Relaxed structures from a DFT study of SiH2Cl2 adsorbed on Si-terminated CoSi2(111) precovered with 16.1 Si per nm²

They can include metastable forms and reference structures, such as a clean host or a free molecule. Learned potentials proposed many of the starting structures, and made any amorphous part.

A slab (Cl2Co36H2Si91), relaxed in rev-vdW-DF2 with the first 54 atoms held:
131
Lattice="11.3475 0 0 -5.6737 9.8272 0 0 0 32.5" pbc="T T F"
Si 0 2.184 6
Si 3.783 2.184 6
Si 7.565 2.184 6
Si -1.891 5.46 6
Si 1.891 5.46 6
Si 5.674 5.46 6
Si -3.782 8.735 6
Si 0 8.735 6
Si 3.783 8.735 6
Co 1.891 1.092 6.772
Co 5.674 1.092 6.772
Co 9.456 1.092 6.772
Co 0 4.368 6.772
Co 3.783 4.368 6.772
Co 7.565 4.368 6.772
Co -1.891 7.643 6.772
Co 1.891 7.643 6.772
Co 5.674 7.643 6.772
Si 0 0 7.544
Si 3.783 0 7.544
Si 7.565 0 7.544
Si -1.891 3.276 7.544
Si 1.891 3.276 7.544
Si 5.674 3.276 7.544
Si -3.783 6.552 7.544
Si 0 6.552 7.544
Si 3.783 6.552 7.544
Si 1.891 1.092 9.088
Si 5.674 1.092 9.088
Si 9.456 1.092 9.088
Si 0 4.368 9.088
Si 3.783 4.368 9.088
Si 7.565 4.368 9.088
Si -1.891 7.643 9.088
Si 1.891 7.643 9.088
Si 5.674 7.643 9.088
Co 0 0 9.861
Co 3.783 0 9.861
Co 7.565 0 9.861
Co -1.891 3.276 9.861
Co 1.891 3.276 9.861
Co 5.674 3.276 9.861
Co -3.783 6.552 9.861
Co 0 6.552 9.861
Co 3.783 6.552 9.861
Si 0 2.184 10.633
Si 3.783 2.184 10.633
Si 7.565 2.184 10.633
Si -1.891 5.46 10.633
Si 1.891 5.46 10.633
Si 5.674 5.46 10.633
Si -3.782 8.735 10.633
Si 0 8.735 10.633
Si 3.783 8.735 10.633
Si -1.855 3.255 12.184
Si 1.926 3.255 12.184
Si 5.709 3.256 12.184
Si -3.747 6.532 12.184
Si 0.035 6.531 12.184
Si 3.818 6.532 12.184
Si -5.639 9.807 12.182
Si -1.857 9.807 12.184
Si 1.927 9.806 12.184
Co 3.812 2.167 12.947
Co 7.594 2.166 12.946
Co -1.861 5.443 12.947
Co 1.921 5.443 12.947
Co 5.703 5.443 12.946
Co -3.753 8.719 12.95
Co 0.03 8.718 12.947
Co 3.812 8.718 12.949
Co 0.03 2.167 12.95
Si 1.914 1.079 13.709
Si 5.697 1.079 13.71
Si 9.479 1.079 13.709
Si 0.023 4.355 13.71
Si 3.805 4.355 13.71
Si 7.588 4.355 13.707
Si -1.868 7.631 13.71
Si 1.914 7.63 13.711
Si 5.697 7.63 13.709
Si 3.814 2.168 15.249
Si 7.593 2.167 15.248
Si -1.862 5.443 15.25
Si 1.921 5.444 15.249
Si 5.703 5.442 15.248
Si 0.03 8.718 15.249
Si 0.03 2.167 15.253
Si -3.753 8.719 15.253
Si 3.812 8.719 15.252
Co 1.924 1.079 16.049
Co 9.481 1.078 16.05
Co 7.591 4.351 16.046
Co 5.701 7.624 16.05
Co 5.702 1.076 16.051
Co 0.028 4.354 16.052
Co 3.81 4.353 16.051
Co -1.862 7.628 16.051
Co 1.919 7.628 16.053
Si -1.868 3.264 16.776
Si 1.916 3.264 16.777
Si 5.697 3.262 16.776
Si -3.757 6.536 16.776
Si 0.025 6.538 16.779
Si 3.806 6.537 16.779
Si -5.648 9.814 16.766
Si -1.865 9.813 16.777
Si 1.915 9.813 16.779
Si 1.927 1.079 18.372
Si 5.704 1.075 18.375
Si 9.475 1.081 18.374
Si 7.592 4.349 18.37
Si 0.028 4.351 18.376
Si 3.813 4.351 18.375
Si -1.861 7.625 18.376
Si 1.922 7.627 18.377
Si 5.703 7.614 18.374
Si -1.866 3.263 19.409
Si 1.92 3.263 19.411
Si 5.702 3.259 19.414
Si -3.752 6.53 19.409
Si 0.029 6.535 19.415
Si 3.81 6.533 19.419
Si -5.65 9.808 19.363
Si -1.859 9.809 19.411
Si 1.918 9.81 19.419
H 1.898 1.074 21.785
Cl -0.819 1.435 22.729
Cl -4.786 8.349 22.721
Si 1.043 0.569 22.888
H 1.582 0.881 24.233

A slab (Cl2Co36H2Si91), relaxed in rev-vdW-DF2 with the first 54 atoms held:
131
Lattice="11.3475 0 0 -5.6737 9.8272 0 0 0 32.5" pbc="T T F"
Si 0 2.184 6
Si 3.783 2.184 6
Si 7.565 2.184 6
Si -1.891 5.46 6
Si 1.891 5.46 6
Si 5.674 5.46 6
Si -3.782 8.735 6
Si 0 8.735 6
Si 3.783 8.735 6
Co 1.891 1.092 6.772
Co 5.674 1.092 6.772
Co 9.456 1.092 6.772
Co 0 4.368 6.772
Co 3.783 4.368 6.772
Co 7.565 4.368 6.772
Co -1.891 7.643 6.772
Co 1.891 7.643 6.772
Co 5.674 7.643 6.772
Si 0 0 7.544
Si 3.783 0 7.544
Si 7.565 0 7.544
Si -1.891 3.276 7.544
Si 1.891 3.276 7.544
Si 5.674 3.276 7.544
Si -3.783 6.552 7.544
Si 0 6.552 7.544
Si 3.783 6.552 7.544
Si 1.891 1.092 9.088
Si 5.674 1.092 9.088
Si 9.456 1.092 9.088
Si 0 4.368 9.088
Si 3.783 4.368 9.088
Si 7.565 4.368 9.088
Si -1.891 7.643 9.088
Si 1.891 7.643 9.088
Si 5.674 7.643 9.088
Co 0 0 9.861
Co 3.783 0 9.861
Co 7.565 0 9.861
Co -1.891 3.276 9.861
Co 1.891 3.276 9.861
Co 5.674 3.276 9.861
Co -3.783 6.552 9.861
Co 0 6.552 9.861
Co 3.783 6.552 9.861
Si 0 2.184 10.633
Si 3.783 2.184 10.633
Si 7.565 2.184 10.633
Si -1.891 5.46 10.633
Si 1.891 5.46 10.633
Si 5.674 5.46 10.633
Si -3.782 8.735 10.633
Si 0 8.735 10.633
Si 3.783 8.735 10.633
Si -1.856 3.257 12.182
Si 1.926 3.256 12.184
Si 5.71 3.256 12.184
Si -3.746 6.532 12.184
Si 0.035 6.532 12.184
Si 3.818 6.532 12.184
Si -5.638 9.809 12.184
Si -1.856 9.808 12.184
Si 1.927 9.808 12.184
Co 0.03 2.168 12.95
Co 3.812 2.168 12.947
Co 7.595 2.168 12.949
Co -1.861 5.444 12.95
Co 1.921 5.444 12.947
Co 5.703 5.443 12.946
Co -3.752 8.72 12.947
Co 0.03 8.72 12.947
Co 3.812 8.719 12.946
Si 1.914 1.08 13.71
Si 5.697 1.08 13.711
Si 9.479 1.08 13.709
Si 0.023 4.356 13.709
Si 3.806 4.355 13.709
Si 7.588 4.356 13.709
Si -1.868 7.632 13.71
Si 1.914 7.631 13.709
Si 5.697 7.631 13.707
Si 3.813 2.168 15.249
Si 1.924 5.446 15.248
Si 5.703 5.444 15.248
Si -3.752 8.72 15.249
Si 0.03 8.721 15.249
Si 3.812 8.719 15.247
Si 0.03 2.168 15.252
Si 7.596 2.169 15.251
Si -1.861 5.444 15.253
Co 9.485 1.074 16.05
Co 0.033 4.356 16.049
Co 7.59 4.355 16.05
Co 1.919 7.63 16.05
Co 5.701 7.628 16.046
Co 1.921 1.078 16.051
Co 5.702 1.078 16.052
Co 3.811 4.353 16.05
Co -1.862 7.631 16.051
Si -1.865 3.264 16.766
Si 1.918 3.263 16.776
Si 5.698 3.263 16.779
Si -3.758 6.541 16.775
Si 0.025 6.541 16.776
Si 3.807 6.539 16.776
Si -5.647 9.813 16.775
Si -1.865 9.816 16.779
Si 1.915 9.815 16.779
Si 1.922 1.075 18.375
Si 5.705 1.077 18.377
Si 9.486 1.064 18.374
Si 0.037 4.356 18.371
Si 3.814 4.353 18.374
Si 7.585 4.358 18.374
Si -1.862 7.629 18.375
Si 1.923 7.629 18.374
Si 5.702 7.627 18.369
Si -1.866 3.258 19.362
Si 1.925 3.259 19.41
Si 5.701 3.26 19.418
Si -3.756 6.54 19.409
Si 0.03 6.541 19.409
Si 3.812 6.537 19.413
Si -5.642 9.807 19.408
Si -1.861 9.812 19.414
Si 1.919 9.811 19.418
H 0.039 4.392 21.767
Cl -0.944 1.837 22.717
Cl -2.675 4.739 22.722
Si -0.807 3.885 22.876
H -0.264 4.207 24.216

A slab (Cl2Co36H2Si91), relaxed in rev-vdW-DF2 with the first 54 atoms held:
131
Lattice="11.3475 0 0 -5.6737 9.8272 0 0 0 32.5" pbc="T T F"
Si 0 2.184 6
Si 3.783 2.184 6
Si 7.565 2.184 6
Si -1.891 5.46 6
Si 1.891 5.46 6
Si 5.674 5.46 6
Si -3.782 8.735 6
Si 0 8.735 6
Si 3.783 8.735 6
Co 1.891 1.092 6.772
Co 5.674 1.092 6.772
Co 9.456 1.092 6.772
Co 0 4.368 6.772
Co 3.783 4.368 6.772
Co 7.565 4.368 6.772
Co -1.891 7.643 6.772
Co 1.891 7.643 6.772
Co 5.674 7.643 6.772
Si 0 0 7.544
Si 3.783 0 7.544
Si 7.565 0 7.544
Si -1.891 3.276 7.544
Si 1.891 3.276 7.544
Si 5.674 3.276 7.544
Si -3.783 6.552 7.544
Si 0 6.552 7.544
Si 3.783 6.552 7.544
Si 1.891 1.092 9.088
Si 5.674 1.092 9.088
Si 9.456 1.092 9.088
Si 0 4.368 9.088
Si 3.783 4.368 9.088
Si 7.565 4.368 9.088
Si -1.891 7.643 9.088
Si 1.891 7.643 9.088
Si 5.674 7.643 9.088
Co 0 0 9.861
Co 3.783 0 9.861
Co 7.565 0 9.861
Co -1.891 3.276 9.861
Co 1.891 3.276 9.861
Co 5.674 3.276 9.861
Co -3.783 6.552 9.861
Co 0 6.552 9.861
Co 3.783 6.552 9.861
Si 0 2.184 10.633
Si 3.783 2.184 10.633
Si 7.565 2.184 10.633
Si -1.891 5.46 10.633
Si 1.891 5.46 10.633
Si 5.674 5.46 10.633
Si -3.782 8.735 10.633
Si 0 8.735 10.633
Si 3.783 8.735 10.633
Si -1.857 3.256 12.184
Si 1.926 3.256 12.184
Si 5.709 3.256 12.184
Si -3.748 6.532 12.184
Si 0.034 6.532 12.184
Si 3.817 6.532 12.184
Si -5.639 9.807 12.184
Si -1.856 9.807 12.184
Si 1.925 9.808 12.182
Co 0.029 2.168 12.946
Co 3.812 2.168 12.946
Co 7.594 2.168 12.949
Co -1.863 5.443 12.947
Co 1.92 5.442 12.946
Co 5.703 5.443 12.947
Co -3.754 8.718 12.947
Co 0.028 8.719 12.949
Co 3.811 8.719 12.949
Si 1.913 1.079 13.708
Si 5.695 1.079 13.709
Si 9.478 1.08 13.709
Si 0.022 4.355 13.71
Si 3.805 4.355 13.71
Si 7.587 4.355 13.711
Si -1.869 7.631 13.711
Si 1.913 7.63 13.708
Si 5.696 7.631 13.71
Si 0.029 2.17 15.248
Si 3.81 2.168 15.248
Si -1.864 5.443 15.25
Si 1.92 5.441 15.248
Si 5.703 5.443 15.249
Si 7.593 2.168 15.252
Si -3.754 8.719 15.25
Si 0.028 8.719 15.252
Si 3.811 8.72 15.252
Co 1.917 1.078 16.047
Co 9.486 1.079 16.05
Co 1.917 7.624 16.047
Co 5.697 1.079 16.05
Co 0.026 4.354 16.051
Co 3.809 4.352 16.051
Co 7.591 4.353 16.053
Co -1.866 7.627 16.052
Co 5.7 7.627 16.05
Si -1.868 3.264 16.779
Si 1.914 3.264 16.777
Si 5.697 3.264 16.78
Si -3.76 6.538 16.779
Si 0.023 6.538 16.777
Si 3.806 6.538 16.775
Si -5.649 9.813 16.777
Si -1.871 9.814 16.776
Si 1.915 9.813 16.765
Si 1.915 1.08 18.371
Si 5.69 1.083 18.374
Si 9.493 1.082 18.374
Si 0.027 4.353 18.376
Si 3.81 4.351 18.375
Si 7.592 4.351 18.378
Si -1.863 7.627 18.377
Si 1.919 7.62 18.369
Si 5.702 7.629 18.375
Si -1.864 3.263 19.417
Si 1.917 3.261 19.414
Si 5.699 3.263 19.419
Si -3.756 6.536 19.414
Si 0.027 6.536 19.416
Si 3.812 6.535 19.41
Si -5.645 9.813 19.413
Si -1.873 9.813 19.405
Si 1.916 9.817 19.362
H 2.125 7.781 21.926
Cl 9.104 0.41 22.733
Cl 0.095 9.711 22.682
Si 1.938 8.834 22.956
H 1.999 8.313 24.343

A slab (Cl2Co36H2Si91), relaxed in rev-vdW-DF2 with the first 54 atoms held:
131
Lattice="11.3475 0 0 -5.6737 9.8272 0 0 0 32.5" pbc="T T F"
Si 0 2.184 6
Si 3.783 2.184 6
Si 7.565 2.184 6
Si -1.891 5.46 6
Si 1.891 5.46 6
Si 5.674 5.46 6
Si -3.782 8.735 6
Si 0 8.735 6
Si 3.783 8.735 6
Co 1.891 1.092 6.772
Co 5.674 1.092 6.772
Co 9.456 1.092 6.772
Co 0 4.368 6.772
Co 3.783 4.368 6.772
Co 7.565 4.368 6.772
Co -1.891 7.643 6.772
Co 1.891 7.643 6.772
Co 5.674 7.643 6.772
Si 0 0 7.544
Si 3.783 0 7.544
Si 7.565 0 7.544
Si -1.891 3.276 7.544
Si 1.891 3.276 7.544
Si 5.674 3.276 7.544
Si -3.783 6.552 7.544
Si 0 6.552 7.544
Si 3.783 6.552 7.544
Si 1.891 1.092 9.088
Si 5.674 1.092 9.088
Si 9.456 1.092 9.088
Si 0 4.368 9.088
Si 3.783 4.368 9.088
Si 7.565 4.368 9.088
Si -1.891 7.643 9.088
Si 1.891 7.643 9.088
Si 5.674 7.643 9.088
Co 0 0 9.861
Co 3.783 0 9.861
Co 7.565 0 9.861
Co -1.891 3.276 9.861
Co 1.891 3.276 9.861
Co 5.674 3.276 9.861
Co -3.783 6.552 9.861
Co 0 6.552 9.861
Co 3.783 6.552 9.861
Si 0 2.184 10.633
Si 3.783 2.184 10.633
Si 7.565 2.184 10.633
Si -1.891 5.46 10.633
Si 1.891 5.46 10.633
Si 5.674 5.46 10.633
Si -3.782 8.735 10.633
Si 0 8.735 10.633
Si 3.783 8.735 10.633
Si -1.857 3.255 12.184
Si 1.927 3.256 12.184
Si 5.709 3.255 12.184
Si -3.748 6.531 12.184
Si 0.035 6.532 12.183
Si 3.817 6.531 12.184
Si -5.64 9.806 12.184
Si -1.856 9.807 12.183
Si 1.926 9.807 12.183
Co 0.029 2.167 12.945
Co 3.812 2.167 12.948
Co 7.594 2.167 12.949
Co -1.862 5.442 12.947
Co 1.92 5.443 12.948
Co 5.703 5.443 12.947
Co -3.754 8.718 12.947
Co 3.811 8.718 12.949
Co 0.029 8.719 12.951
Si 1.914 1.079 13.708
Si 5.696 1.079 13.711
Si 9.478 1.079 13.708
Si 0.022 4.354 13.708
Si 3.805 4.355 13.71
Si 7.587 4.354 13.71
Si -1.869 7.63 13.708
Si 1.913 7.63 13.711
Si 5.696 7.63 13.71
Si 0.029 2.167 15.246
Si -1.862 5.442 15.249
Si 5.702 5.442 15.25
Si -3.755 8.719 15.249
Si 3.811 2.167 15.25
Si 7.593 2.167 15.251
Si 1.92 5.442 15.25
Si 0.029 8.719 15.254
Si 3.811 8.718 15.251
Co 1.916 1.077 16.048
Co 9.485 1.078 16.048
Co 0.026 4.35 16.048
Co -1.867 7.626 16.047
Co 5.699 1.078 16.053
Co 3.809 4.352 16.051
Co 7.592 4.353 16.051
Co 1.919 7.626 16.053
Co 5.701 7.627 16.052
Si -1.868 3.262 16.776
Si 1.915 3.262 16.776
Si 5.697 3.264 16.78
Si -3.759 6.537 16.777
Si 0.022 6.536 16.774
Si 3.807 6.537 16.78
Si -5.65 9.813 16.776
Si -1.87 9.813 16.773
Si 1.916 9.814 16.776
Si 1.913 1.079 18.371
Si 5.701 1.079 18.378
Si 9.49 1.078 18.372
Si 0.028 4.345 18.372
Si 3.81 4.351 18.375
Si 7.595 4.352 18.376
Si -1.865 7.625 18.37
Si 1.922 7.624 18.378
Si 5.703 7.627 18.376
Si -1.863 3.259 19.415
Si 1.919 3.26 19.415
Si 5.702 3.263 19.414
Si -3.754 6.536 19.416
Si 0.026 6.529 19.396
Si 3.813 6.534 19.415
Si -5.646 9.811 19.415
Si -1.87 9.813 19.394
Si 1.924 9.813 19.392
H -1.153 8.086 22.101
Cl 5.662 0.858 22.659
Cl 1.663 7.763 22.679
Si -0.153 8.666 23.032
H -0.496 8.479 24.461

A slab (Cl2Co36H2Si91), relaxed in rev-vdW-DF2 with the first 54 atoms held:
131
Lattice="11.3475 0 0 -5.6737 9.8272 0 0 0 32.5" pbc="T T F"
Si 0 2.184 6
Si 3.783 2.184 6
Si 7.565 2.184 6
Si -1.891 5.46 6
Si 1.891 5.46 6
Si 5.674 5.46 6
Si -3.782 8.735 6
Si 0 8.735 6
Si 3.783 8.735 6
Co 1.891 1.092 6.772
Co 5.674 1.092 6.772
Co 9.456 1.092 6.772
Co 0 4.368 6.772
Co 3.783 4.368 6.772
Co 7.565 4.368 6.772
Co -1.891 7.643 6.772
Co 1.891 7.643 6.772
Co 5.674 7.643 6.772
Si 0 0 7.544
Si 3.783 0 7.544
Si 7.565 0 7.544
Si -1.891 3.276 7.544
Si 1.891 3.276 7.544
Si 5.674 3.276 7.544
Si -3.783 6.552 7.544
Si 0 6.552 7.544
Si 3.783 6.552 7.544
Si 1.891 1.092 9.088
Si 5.674 1.092 9.088
Si 9.456 1.092 9.088
Si 0 4.368 9.088
Si 3.783 4.368 9.088
Si 7.565 4.368 9.088
Si -1.891 7.643 9.088
Si 1.891 7.643 9.088
Si 5.674 7.643 9.088
Co 0 0 9.861
Co 3.783 0 9.861
Co 7.565 0 9.861
Co -1.891 3.276 9.861
Co 1.891 3.276 9.861
Co 5.674 3.276 9.861
Co -3.783 6.552 9.861
Co 0 6.552 9.861
Co 3.783 6.552 9.861
Si 0 2.184 10.633
Si 3.783 2.184 10.633
Si 7.565 2.184 10.633
Si -1.891 5.46 10.633
Si 1.891 5.46 10.633
Si 5.674 5.46 10.633
Si -3.782 8.735 10.633
Si 0 8.735 10.633
Si 3.783 8.735 10.633
Si -1.856 3.256 12.184
Si 1.927 3.256 12.184
Si 5.708 3.255 12.183
Si -3.747 6.532 12.184
Si 0.035 6.532 12.184
Si 3.818 6.531 12.184
Si -5.638 9.807 12.184
Si -1.856 9.807 12.182
Si 1.926 9.807 12.184
Co 0.029 2.167 12.947
Co 3.812 2.167 12.95
Co 7.595 2.167 12.946
Co -1.861 5.443 12.946
Co 1.921 5.443 12.947
Co 5.703 5.443 12.947
Co -3.753 8.719 12.95
Co 0.029 8.719 12.949
Co 3.812 8.718 12.947
Si 1.914 1.079 13.709
Si 5.697 1.079 13.709
Si 9.479 1.079 13.71
Si 0.023 4.355 13.71
Si 3.805 4.355 13.711
Si 7.588 4.355 13.707
Si -1.868 7.63 13.709
Si 1.914 7.631 13.711
Si 5.696 7.63 13.71
Si 0.027 2.168 15.249
Si 7.596 2.168 15.248
Si -1.861 5.442 15.248
Si 1.921 5.444 15.249
Si 5.703 5.443 15.25
Si 3.811 8.718 15.249
Si 3.812 2.168 15.253
Si -3.753 8.718 15.253
Si 0.029 8.719 15.252
Co 1.914 1.079 16.049
Co 5.705 1.079 16.05
Co 7.594 4.352 16.046
Co -1.863 7.624 16.05
Co 9.483 1.076 16.051
Co 0.028 4.353 16.051
Co 3.809 4.354 16.052
Co 1.918 7.628 16.052
Co 5.7 7.628 16.051
Si -1.866 3.262 16.777
Si 1.915 3.263 16.777
Si 5.699 3.264 16.776
Si -3.759 6.536 16.776
Si 0.025 6.537 16.779
Si 3.806 6.538 16.779
Si -5.651 9.813 16.777
Si -1.867 9.814 16.766
Si 1.916 9.813 16.779
Si 1.914 1.079 18.371
Si 5.715 1.081 18.374
Si 9.485 1.076 18.375
Si 0.03 4.351 18.375
Si 3.813 4.352 18.376
Si 7.598 4.351 18.37
Si -1.861 7.615 18.374
Si 1.92 7.627 18.377
Si 5.704 7.626 18.376
Si -1.862 3.26 19.414
Si 1.92 3.262 19.413
Si 5.707 3.264 19.407
Si -3.755 6.531 19.41
Si 0.031 6.534 19.419
Si 3.811 6.536 19.415
Si -5.647 9.81 19.412
Si -1.857 9.808 19.361
Si 1.923 9.811 19.419
H 1.978 0.991 21.824
Cl 4.699 1.474 22.703
Cl -2.543 8.314 22.727
Si 2.884 0.524 22.904
H 2.364 0.808 24.262
